Relaxed structures from a DFT study of these cases:
- an O vacancy with added Cl near the interface of amorphous Al2O3 on amorphous In3GaZn2O8
- an O vacancy near the interface of amorphous Al2O3 on amorphous In3GaZn2O8

They can include metastable forms and reference structures, such as a clean host or a free molecule. Learned potentials proposed many of the starting structures, and made any amorphous part.

A periodic cell (Al52ClGa10In30O157Zn20, net moment 1 μB), relaxed in r2SCAN:
270
Lattice="11 0 0 0 11 0 0 0 26.1985" pbc="T T T"
O 7.545 9.476 0.243
O 0.345 10.07 0.2
In 8.235 3.515 0.415
In 2.552 3.742 0.642
O 5.547 7.158 0.628
Zn 6.963 0.246 0.822
Zn 3.613 0.337 0.776
O 9.229 5.181 1.003
Ga 5.731 5.265 1.052
In 3.467 7.446 1.099
In 9.4 9.112 1.091
O 5.975 3.183 1.159
O 1.316 7.728 1.161
O 3.853 5.212 1.413
In 0.096 6.018 1.43
Zn 0.049 2.418 1.629
O 9.181 2.236 1.717
O 3.276 9.671 1.727
O 3.297 2.039 1.901
Zn 1.34 9.72 1.953
O 1.035 3.979 2.271
O 5.86 0.113 2.423
O 9.435 7.488 2.408
O 0.861 0.782 2.565
O 8.853 10.535 2.564
Zn 8.459 5.725 2.712
In 5.325 2.119 2.81
O 6.527 5.617 2.757
O 3.953 7.254 3.155
Zn 4.128 5.192 3.414
Ga 10.32 0.094 3.524
Ga 2.347 1.53 3.451
Zn 8.878 2.732 3.541
In 4.303 9.462 3.546
O 0.564 6.503 3.616
O 0.228 9.431 3.609
O 7.162 1.977 3.939
O 9.444 4.512 4.019
Ga 10.186 7.728 4.116
In 7.272 10.703 4.142
O 3.605 0.402 4.249
O 4.704 3.533 4.227
O 6.163 8.93 4.212
In 0.644 4.43 4.332
Zn 2.317 7.118 4.267
O 10.044 1.51 4.622
In 6.411 6.887 4.565
O 2.642 5.29 4.817
O 1.778 2.571 4.857
O 8.535 7.125 5.012
O 2.966 8.723 5.172
Zn 1.185 9.463 5.33
O 8.869 10.158 5.547
In 6.35 2.879 5.643
O 6.85 4.988 5.694
O 10.853 8.088 5.888
Zn 4.343 0.505 6.031
O 6.403 0.512 6.009
In 3.197 3.858 6.127
In 8.954 5.022 6.061
O 5.159 6.933 6.263
Zn 1.209 1.527 6.448
O 0.095 4.803 6.352
In 9.115 1.031 6.479
O 4.559 2.362 6.632
O 8.181 2.972 6.783
In 8.876 8.425 6.837
O 1.34 10.615 6.807
Zn 0.395 6.56 7.067
In 3.874 8.275 7.077
Zn 5.853 5.483 7.317
O 10.682 1.705 7.563
O 2.125 2.83 7.649
O 4.318 10.325 7.61
O 9.362 6.458 7.652
O 1.785 7.776 7.839
O 7.151 8.782 7.968
In 6.421 10.798 8.04
O 4.18 4.703 8.079
Ga 0.909 9.484 8.16
O 8.332 0.595 8.435
In 3.97 2.559 8.696
O 10.156 9.194 8.755
In 7.775 2.801 8.878
In 0.363 3.031 8.927
O 6.839 4.853 8.945
O 5.923 1.73 8.988
O 4.339 8.037 9.19
Zn 8.658 5.639 9.252
O 9.513 3.907 9.666
Zn 2.332 7.558 9.772
In 6.526 8.113 9.835
O 1.754 9.711 9.8
In 3.876 10.14 9.801
O 3.182 1.124 10.016
In 4.85 5.226 10.038
In 9.239 0.129 10.237
O 1.777 3.68 10.288
Ga 10.153 8.104 10.307
O 6.006 10.134 10.268
O 8.51 7.228 10.426
O 10.784 1.487 10.479
O 0.547 6.952 10.516
Zn 1.397 0.46 10.652
O 4.566 3.29 10.749
O 7.976 1.803 10.92
Zn 5.992 1.883 10.998
O 3.22 6.311 11.021
O 6.02 6.525 11.201
Ga 2.916 2.715 11.521
In 1.408 5.304 11.566
O 9.919 9.526 11.56
In 9.458 3.031 11.771
O 3.645 9.435 11.926
Zn 7.882 6.39 12.158
O 2.062 1.252 12.337
Zn 5.518 10.294 12.305
In 4.465 7.42 12.368
O 10.846 4.376 12.572
O 8.085 4.518 12.595
O 5.371 1.136 12.652
O 2.644 4.067 12.772
O 6.142 8.603 12.834
O 10.012 1.519 13.347
Ga 9.944 8.885 13.325
O 8.643 7.577 13.542
In 2.445 9.421 13.626
Ga 0.832 1.379 13.655
Cl 5.44 4.017 13.723
O 0.624 8.197 13.745
O 3.319 7.489 14.048
Ga 6.073 1.563 14.265
Al 0.102 4.238 14.286
Al 7.837 4.21 14.3
Zn 3.275 4.526 14.451
O 7.672 2.454 14.603
In 7.135 8.678 14.614
O 1.252 10.852 14.578
O 0.936 2.795 14.81
O 1.261 5.443 14.807
O 9.42 9.909 14.83
O 6.517 10.723 14.791
O 9.521 4.549 15.058
Al 0.816 7.113 15.138
In 9.167 1.074 15.271
O 7.287 5.6 15.381
O 3.133 9.443 15.69
O 3.964 5.806 15.923
O 10.209 7.266 15.924
Al 3.653 7.68 15.902
O 5.625 7.683 15.913
O 5.268 1.605 16.002
Al 8.95 6.009 16.014
O 2.931 3.563 16.318
Al 1.841 10.507 16.278
Al 5.715 5.847 16.352
Al 9.752 8.979 16.354
Al 6.206 0.141 16.494
O 1.932 7.134 16.474
Al 1.204 2.633 16.608
O 8.055 8.462 16.629
Al 2.201 5.284 16.656
O 10.364 2.061 16.763
O 7.923 0.387 16.913
O 2.062 1.128 16.884
Al 4.479 2.903 16.966
O 0.285 9.733 16.955
O 0.557 4.305 17.14
O 5.698 4.193 17.185
O 5.497 9.839 17.407
Al 9.767 3.595 17.47
Al 6.495 8.247 17.499
O 8.875 5.178 17.572
O 8.013 2.916 17.869
O 3.942 7.771 17.913
O 6.594 6.403 17.953
Al 7.221 4.492 18.105
O 2.59 10.251 18.224
Al 7.937 1.276 18.431
O 2.493 5.327 18.422
Al 4.096 9.425 18.385
O 4.172 2.064 18.471
Al 2.525 1.13 18.731
Al 0.827 9.633 18.695
O 1.405 2.578 18.79
Al 2.693 6.988 18.904
O 6.436 0.634 19.141
Al 1.083 4.398 19.096
O 1.319 8.029 19.212
O 10.169 3.502 19.254
O 6.792 8.555 19.252
O 10.13 9.117 19.278
O 9.322 0.92 19.454
O 0.009 5.778 19.476
O 0.787 0.225 19.576
Al 10.879 1.87 19.579
Al 7.181 6.826 19.703
O 7.458 4.784 19.871
Al 10.642 7.464 19.933
Al 5.051 1.586 19.977
Al 9.399 5.07 19.977
O 8.892 6.844 20.05
O 4.511 9.403 20.164
Al 6.354 10.007 20.309
Al 9.463 10.363 20.295
O 3.333 0.91 20.415
O 3.405 6.806 20.525
O 1.823 4.318 20.891
O 5.901 6.427 20.885
O 5.897 2.868 20.969
O 7.946 10.225 21.081
O 0.438 1.92 21.301
Al 6.103 4.672 21.326
Al 4.787 7.792 21.297
O 5.556 0.404 21.384
Al 0.938 0.207 21.5
Al 3.775 10.518 21.5
Al 2.915 5.524 21.619
O 2.064 9.845 21.564
O 9.797 4.671 21.656
O 0.102 7.464 21.652
O 10.396 10.416 21.764
O 6.131 8.818 21.975
Al 1.363 3.122 22.104
O 4.333 4.602 22.197
Al 6.482 1.708 22.312
Al 1.671 8.172 22.397
Al 0.074 5.78 22.543
O 3.594 8.271 22.593
O 8.148 2.297 22.692
Al 7.522 9.587 22.672
O 7.15 4.867 22.835
O 1.855 6.316 22.788
O 2.753 2.436 23.012
Al 8.781 4.094 22.985
O 0.615 4.066 23.34
O 3.965 10.931 23.304
O 1.008 0.437 23.449
Al 4.123 3.436 23.52
O 8.939 8.902 23.488
Al 10.412 9.993 23.457
O 6.999 0.093 23.575
O 5.566 2.417 23.69
O 9.798 5.892 23.806
Al 2.642 0.887 23.897
O 0.717 8.815 23.872
O 4.955 6.415 24.101
Al 6.511 5.759 24.248
Al 4.104 7.891 24.22
Al 8.524 1.512 24.269
Al 9.203 7.382 24.442
Al 5.389 10.792 24.364
O 9.811 0.327 24.575
O 9.312 3.357 24.604
O 5.347 9.086 24.822
O 7.507 7.113 24.852
Al 0.037 3.866 24.972
O 3.984 3.397 25.301
O 2.777 8.036 25.349
Al 0.517 0.615 25.366
O 2.335 0.641 25.572
Al 5.66 2.586 25.598
O 6.564 4.596 25.581
Al 0.986 8.407 25.633
O 7.439 1.782 25.66
O 5.166 0.766 25.829
O 10.227 7.78 25.811
Al 6.512 8.213 25.843
O 0.431 2.341 25.862
O 0.999 4.963 25.968

A periodic cell (Al52ClGa10In30O157Zn20, charge +1), relaxed in r2SCAN:
270
Lattice="11 0 0 0 11 0 0 0 26.1985" pbc="T T T"
O 0.37 10.128 0.207
In 8.3 3.495 0.325
O 7.534 9.447 0.267
In 2.527 3.748 0.603
O 5.576 7.106 0.625
Zn 6.909 0.206 0.843
Zn 3.572 0.368 0.776
O 9.265 5.175 0.987
Ga 5.734 5.215 1.062
In 3.498 7.439 1.105
In 9.401 9.153 1.119
O 5.959 3.168 1.17
O 1.353 7.77 1.199
O 3.85 5.2 1.421
In 0.112 6.063 1.432
Zn 0.037 2.488 1.586
O 9.173 2.254 1.719
O 3.283 9.697 1.729
O 3.294 2.064 1.911
Zn 1.344 9.753 1.955
O 1.037 4.012 2.284
O 9.417 7.504 2.426
O 5.844 0.108 2.47
O 0.851 0.832 2.554
O 8.836 10.564 2.582
Zn 8.461 5.723 2.67
In 5.313 2.126 2.822
O 6.535 5.604 2.771
O 3.985 7.264 3.166
Ga 2.332 1.567 3.447
Zn 4.095 5.18 3.405
Ga 10.322 0.152 3.497
Zn 8.857 2.765 3.526
In 4.313 9.499 3.537
O 0.562 6.539 3.635
O 0.213 9.476 3.612
O 7.153 1.994 3.95
O 9.435 4.537 4.022
Ga 10.173 7.755 4.12
O 4.687 3.539 4.25
Zn 2.326 7.141 4.245
In 7.27 10.719 4.161
O 3.582 0.429 4.259
In 0.632 4.458 4.329
O 6.15 8.951 4.261
In 6.392 6.894 4.542
O 10.025 1.537 4.627
O 2.636 5.314 4.83
O 1.763 2.595 4.864
O 8.517 7.149 5.03
O 2.962 8.745 5.162
Zn 1.181 9.491 5.319
O 8.844 10.183 5.577
In 6.346 2.893 5.652
O 6.842 4.998 5.697
O 10.836 8.128 5.895
Zn 4.332 0.53 6.029
O 6.397 0.549 6.023
In 3.192 3.857 6.11
In 8.943 5.058 6.052
O 5.167 6.948 6.269
Zn 1.194 1.547 6.446
O 0.08 4.833 6.354
In 9.108 1.059 6.478
O 4.554 2.379 6.654
O 8.177 2.994 6.797
In 8.856 8.444 6.826
O 1.351 10.638 6.805
Zn 0.389 6.592 7.048
In 3.878 8.297 7.053
Zn 5.845 5.486 7.311
O 10.676 1.7 7.583
O 2.112 2.854 7.648
O 4.326 10.334 7.595
O 9.357 6.491 7.66
O 1.779 7.813 7.827
O 7.154 8.817 7.976
In 6.414 10.831 8.042
O 4.175 4.721 8.088
Ga 0.91 9.524 8.163
O 8.326 0.61 8.438
In 3.95 2.582 8.711
O 10.153 9.26 8.778
In 7.779 2.818 8.886
In 0.363 3.04 8.93
O 6.839 4.869 8.942
O 5.923 1.767 8.998
Zn 8.66 5.651 9.248
O 4.349 8.059 9.176
O 9.517 3.92 9.667
Zn 2.326 7.59 9.744
In 6.536 8.139 9.823
O 1.757 9.729 9.807
In 3.884 10.144 9.784
O 3.215 1.104 9.983
In 4.843 5.24 10.029
In 9.288 0.147 10.201
O 1.787 3.706 10.279
Ga 10.134 8.141 10.302
O 5.999 10.148 10.275
O 8.503 7.252 10.415
O 10.816 1.497 10.477
O 0.526 6.99 10.48
Zn 1.46 0.521 10.661
O 4.553 3.317 10.771
O 7.99 1.793 10.907
Zn 5.988 1.884 10.994
O 3.205 6.347 10.984
O 6.025 6.547 11.158
In 1.345 5.348 11.506
Ga 2.919 2.844 11.599
O 9.906 9.551 11.561
In 9.444 3.022 11.79
O 3.623 9.451 11.947
Zn 7.89 6.402 12.152
O 2.083 1.361 12.339
In 4.481 7.478 12.284
Zn 5.516 10.327 12.342
O 10.839 4.368 12.549
O 5.364 1.166 12.644
O 8.047 4.525 12.554
O 2.61 4.234 12.779
O 6.144 8.622 12.812
O 10.017 1.505 13.335
Ga 9.933 8.912 13.335
O 8.629 7.607 13.519
In 2.41 9.344 13.623
Ga 0.843 1.386 13.663
Cl 5.374 4.031 13.793
O 0.6 8.164 13.775
O 3.368 7.34 14.013
Zn 3.29 5.245 14.183
Ga 6.038 1.593 14.272
Al 0.111 4.234 14.27
Al 7.804 4.222 14.266
O 1.262 10.832 14.539
O 7.657 2.463 14.568
In 7.112 8.674 14.619
O 0.906 2.788 14.824
O 1.23 5.461 14.823
O 9.414 9.924 14.834
O 6.471 10.717 14.763
O 9.507 4.562 14.989
Al 0.748 7.107 15.211
In 9.155 1.101 15.272
O 7.276 5.606 15.366
O 3.101 9.383 15.639
O 5.608 7.673 15.918
O 5.246 1.601 15.996
O 3.958 5.802 15.981
Al 8.942 5.951 16.009
O 10.145 7.265 15.959
Al 3.653 7.666 15.976
Al 1.825 10.478 16.261
O 2.874 3.53 16.431
Al 5.724 5.826 16.37
Al 9.709 8.993 16.37
Al 6.175 0.129 16.471
O 1.927 7.112 16.485
Al 1.211 2.631 16.623
O 8.008 8.524 16.629
Al 2.211 5.218 16.667
O 10.342 2.046 16.779
O 7.888 0.391 16.895
O 2.02 1.089 16.88
O 0.273 9.702 16.945
Al 4.44 2.9 16.961
O 5.693 4.175 17.2
O 0.513 4.293 17.173
O 5.467 9.839 17.405
Al 9.757 3.56 17.53
Al 6.476 8.249 17.509
O 8.848 5.128 17.557
O 8 2.876 17.919
O 3.934 7.774 17.925
O 6.597 6.399 17.955
Al 7.212 4.449 18.127
O 2.579 10.215 18.204
Al 7.923 1.229 18.444
O 2.47 5.323 18.439
Al 4.095 9.424 18.424
O 4.169 2.006 18.454
Al 2.509 1.101 18.721
Al 0.813 9.607 18.691
O 1.384 2.548 18.8
Al 2.683 6.976 18.912
Al 1.075 4.378 19.11
O 6.438 0.582 19.186
O 1.305 8.006 19.221
O 10.145 3.476 19.316
O 6.785 8.545 19.261
O 10.119 9.09 19.284
O 9.316 0.878 19.462
O 10.993 5.744 19.535
O 0.786 0.192 19.584
Al 10.871 1.838 19.595
Al 7.179 6.815 19.703
O 7.454 4.762 19.888
Al 5.031 1.54 19.961
Al 10.638 7.441 19.959
Al 9.388 5.051 20.053
O 8.883 6.827 20.078
O 4.514 9.382 20.191
Al 6.362 9.979 20.346
Al 9.461 10.329 20.317
O 3.334 0.862 20.41
O 3.416 6.793 20.522
O 5.872 2.847 20.94
O 1.839 4.285 20.882
O 5.901 6.408 20.885
O 7.953 10.188 21.123
O 0.435 1.893 21.316
Al 6.079 4.658 21.314
Al 4.789 7.768 21.307
O 5.545 0.373 21.426
Al 0.936 0.181 21.504
Al 3.767 10.483 21.532
Al 2.926 5.498 21.6
O 2.061 9.824 21.587
O 0.11 7.441 21.676
O 9.735 4.69 21.762
O 10.402 10.384 21.78
O 6.144 8.776 21.988
Al 1.386 3.092 22.101
O 4.338 4.575 22.19
Al 6.414 1.717 22.27
Al 1.686 8.15 22.416
Al 0.128 5.765 22.58
O 3.613 8.269 22.604
O 8.109 2.147 22.694
Al 7.551 9.493 22.696
O 7.133 4.779 22.825
O 1.908 6.312 22.777
Al 8.691 3.876 22.926
O 2.778 2.393 22.988
O 0.682 4.068 23.321
O 3.95 10.895 23.348
O 0.994 0.417 23.475
Al 4.122 3.415 23.52
O 8.986 8.849 23.511
Al 10.454 9.972 23.48
O 5.563 2.38 23.691
O 7.024 10.975 23.661
Al 2.63 0.877 23.913
O 0.748 8.793 23.9
O 10.129 5.94 24.03
O 5.001 6.389 24.087
Al 8.346 1.226 24.245
Al 6.547 5.708 24.246
Al 4.119 7.848 24.224
Al 5.373 10.733 24.398
Al 9.291 7.362 24.509
O 9.789 0.284 24.59
O 9.271 3.482 24.565
O 5.365 9.03 24.839
Al 10.961 4.105 24.914
O 7.572 7.051 24.851
O 3.993 3.393 25.296
Al 0.476 0.709 25.369
O 2.804 8.024 25.367
O 2.303 0.764 25.596
Al 5.659 2.578 25.612
O 6.568 4.546 25.581
O 7.426 1.744 25.669
Al 1.016 8.438 25.665
O 5.157 0.738 25.848
O 0.356 2.46 25.822
Al 6.548 8.154 25.838
O 10.248 7.838 25.9
O 1.045 5.039 25.984

A periodic cell (Al52ClGa10In30O157Zn20, charge +1), relaxed in r2SCAN:
270
Lattice="11 0 0 0 11 0 0 0 26.1985" pbc="T T T"
O 0.377 10.13 0.202
In 8.303 3.499 0.325
O 7.537 9.452 0.261
In 2.533 3.747 0.602
O 5.576 7.112 0.621
Zn 6.914 0.21 0.839
Zn 3.58 0.365 0.773
O 9.266 5.178 0.987
Ga 5.737 5.221 1.057
In 3.496 7.439 1.098
In 9.401 9.149 1.118
O 5.967 3.171 1.165
O 1.351 7.769 1.19
O 3.855 5.2 1.417
In 0.114 6.061 1.43
Zn 0.041 2.482 1.583
O 9.178 2.252 1.714
O 3.286 9.694 1.725
O 3.299 2.06 1.909
Zn 1.348 9.751 1.951
O 1.04 4.007 2.278
O 9.419 7.502 2.426
O 5.846 0.107 2.463
O 0.855 0.828 2.551
O 8.839 10.56 2.582
Zn 8.463 5.72 2.673
In 5.321 2.126 2.815
O 6.536 5.606 2.768
O 3.975 7.261 3.159
Ga 2.338 1.56 3.445
Zn 4.1 5.18 3.403
Ga 10.327 0.145 3.493
Zn 8.861 2.754 3.524
In 4.311 9.487 3.537
O 0.562 6.532 3.631
O 0.217 9.469 3.609
O 7.156 1.984 3.95
O 9.436 4.527 4.019
Ga 10.174 7.749 4.122
O 4.692 3.536 4.242
Zn 2.325 7.134 4.248
O 6.153 8.939 4.245
In 7.271 10.709 4.16
O 3.575 0.412 4.261
In 0.634 4.45 4.324
In 6.399 6.887 4.548
O 10.025 1.525 4.627
O 2.638 5.306 4.826
O 1.765 2.587 4.861
O 8.522 7.139 5.033
O 2.965 8.734 5.17
Zn 1.185 9.483 5.316
In 6.345 2.885 5.648
O 8.838 10.166 5.584
O 6.844 4.99 5.7
O 10.841 8.117 5.896
Zn 4.329 0.514 6.03
O 6.387 0.526 6.018
In 3.189 3.853 6.111
In 8.946 5.042 6.052
O 0.084 4.819 6.349
O 5.166 6.94 6.268
Zn 1.195 1.537 6.444
In 9.111 1.043 6.479
O 4.553 2.37 6.641
O 8.173 2.977 6.793
In 8.859 8.429 6.841
O 1.337 10.626 6.804
Zn 0.391 6.576 7.048
In 3.874 8.282 7.064
Zn 5.843 5.48 7.314
O 10.675 1.707 7.574
O 2.118 2.839 7.647
O 4.315 10.328 7.609
O 9.359 6.47 7.659
O 1.78 7.787 7.833
O 7.147 8.788 7.989
In 6.415 10.803 8.037
O 4.175 4.711 8.087
Ga 0.905 9.493 8.151
O 8.327 0.589 8.436
In 3.961 2.566 8.697
O 10.153 9.218 8.767
In 7.774 2.803 8.881
In 0.364 3.034 8.93
O 6.835 4.855 8.945
O 5.923 1.738 8.985
Zn 8.654 5.639 9.25
O 4.336 8.042 9.18
O 9.509 3.905 9.663
Zn 2.324 7.566 9.763
In 6.515 8.121 9.845
O 1.752 9.715 9.792
In 3.875 10.136 9.799
O 3.191 1.117 10.007
In 4.842 5.222 10.039
In 9.266 0.134 10.21
O 1.778 3.688 10.285
Ga 10.143 8.109 10.303
O 6 10.14 10.27
O 8.498 7.236 10.417
O 10.8 1.484 10.474
O 0.536 6.96 10.508
Zn 1.417 0.468 10.654
O 4.562 3.288 10.746
O 7.984 1.788 10.909
Zn 5.989 1.863 10.987
O 3.211 6.317 11.007
O 6.008 6.53 11.183
Ga 2.915 2.734 11.532
O 9.894 9.54 11.543
In 1.401 5.315 11.563
In 9.451 3.025 11.775
O 3.636 9.433 11.921
Zn 7.882 6.394 12.153
O 2.064 1.27 12.335
Zn 5.502 10.292 12.327
In 4.454 7.415 12.366
O 5.366 1.137 12.64
O 10.845 4.369 12.555
O 8.07 4.52 12.567
O 2.644 4.092 12.771
O 6.133 8.594 12.82
O 10.011 1.519 13.339
Ga 9.936 8.905 13.32
O 8.634 7.599 13.516
In 2.438 9.412 13.626
Ga 0.832 1.38 13.656
Cl 5.431 4.024 13.705
O 0.611 8.196 13.726
O 3.31 7.48 14.041
Ga 6.064 1.569 14.256
Al 0.096 4.236 14.274
Al 7.824 4.216 14.279
Zn 3.271 4.542 14.457
O 7.666 2.458 14.579
In 7.123 8.671 14.611
O 1.246 10.847 14.568
O 0.925 2.795 14.811
O 1.248 5.443 14.801
O 9.417 9.921 14.823
O 6.498 10.718 14.769
O 9.51 4.558 15.014
Al 0.801 7.113 15.128
In 9.159 1.087 15.272
O 7.28 5.608 15.36
O 3.126 9.439 15.678
O 3.96 5.807 15.925
O 10.19 7.267 15.906
Al 3.646 7.678 15.905
O 5.62 7.684 15.91
O 5.257 1.607 15.985
Al 8.948 5.99 15.997
O 2.919 3.565 16.317
Al 9.742 8.98 16.346
Al 1.833 10.5 16.277
Al 5.715 5.847 16.352
Al 6.189 0.136 16.473
O 1.921 7.135 16.462
Al 1.192 2.633 16.613
O 8.043 8.485 16.621
Al 2.184 5.285 16.658
O 10.351 2.065 16.767
O 7.901 0.397 16.901
O 2.046 1.123 16.878
Al 4.471 2.904 16.959
O 0.276 9.726 16.954
O 5.699 4.189 17.18
O 0.542 4.304 17.153
O 5.49 9.843 17.405
Al 9.758 3.585 17.508
O 8.865 5.161 17.549
Al 6.493 8.251 17.499
O 8.006 2.903 17.896
O 6.598 6.403 17.95
O 3.938 7.774 17.906
Al 7.221 4.484 18.109
O 2.583 10.24 18.215
Al 7.929 1.257 18.437
O 2.484 5.33 18.419
Al 4.095 9.425 18.393
O 4.165 2.046 18.455
Al 2.514 1.116 18.726
Al 0.821 9.621 18.696
O 1.393 2.568 18.787
Al 2.698 6.986 18.905
Al 1.087 4.391 19.108
O 6.437 0.612 19.166
O 1.317 8.016 19.214
O 10.156 3.495 19.294
O 6.799 8.553 19.251
O 10.133 9.105 19.294
O 9.319 0.902 19.458
O 0.006 5.757 19.525
O 0.79 0.215 19.581
Al 10.876 1.858 19.588
Al 7.19 6.825 19.7
O 7.464 4.776 19.877
Al 5.037 1.562 19.957
Al 9.398 5.064 20.042
Al 10.649 7.454 19.955
O 8.895 6.838 20.073
O 4.518 9.393 20.17
Al 6.363 9.991 20.328
Al 9.465 10.35 20.31
O 3.342 0.884 20.405
O 3.426 6.798 20.514
O 5.883 2.861 20.937
O 1.851 4.298 20.875
O 5.911 6.421 20.882
O 7.954 10.206 21.107
O 0.441 1.914 21.307
Al 6.09 4.67 21.31
Al 4.795 7.782 21.294
O 5.552 0.387 21.41
Al 0.938 0.2 21.507
Al 3.773 10.496 21.517
Al 2.936 5.51 21.6
O 2.064 9.84 21.577
O 9.748 4.696 21.748
O 0.118 7.452 21.672
O 10.401 10.405 21.778
O 6.145 8.793 21.975
Al 1.396 3.107 22.096
O 4.347 4.587 22.187
Al 6.424 1.724 22.266
Al 1.69 8.164 22.41
Al 0.132 5.778 22.577
O 3.617 8.279 22.593
O 8.119 2.162 22.687
Al 7.553 9.51 22.681
O 7.144 4.793 22.821
O 1.913 6.324 22.773
Al 8.704 3.892 22.922
O 2.786 2.407 22.983
O 0.688 4.079 23.317
O 3.959 10.907 23.334
O 1.004 0.434 23.465
Al 4.131 3.426 23.517
O 8.983 8.858 23.498
Al 10.45 9.976 23.473
O 7.029 10.991 23.647
O 5.571 2.39 23.686
Al 2.641 0.888 23.906
O 0.751 8.807 23.892
O 10.115 5.948 24.013
O 5.003 6.397 24.083
Al 8.359 1.244 24.239
Al 6.549 5.716 24.242
Al 4.121 7.856 24.216
Al 5.379 10.742 24.389
Al 9.287 7.371 24.499
O 9.796 0.29 24.583
O 9.281 3.478 24.561
O 7.571 7.061 24.847
O 5.367 9.039 24.83
Al 10.973 4.092 24.914
O 3.998 3.397 25.293
Al 0.487 0.707 25.362
O 2.805 8.03 25.359
O 2.314 0.76 25.588
Al 5.665 2.582 25.607
O 6.573 4.553 25.576
O 7.433 1.749 25.662
Al 1.016 8.444 25.658
O 5.163 0.743 25.84
O 0.369 2.456 25.819
Al 6.547 8.162 25.833
O 10.247 7.846 25.888
O 1.047 5.037 25.981
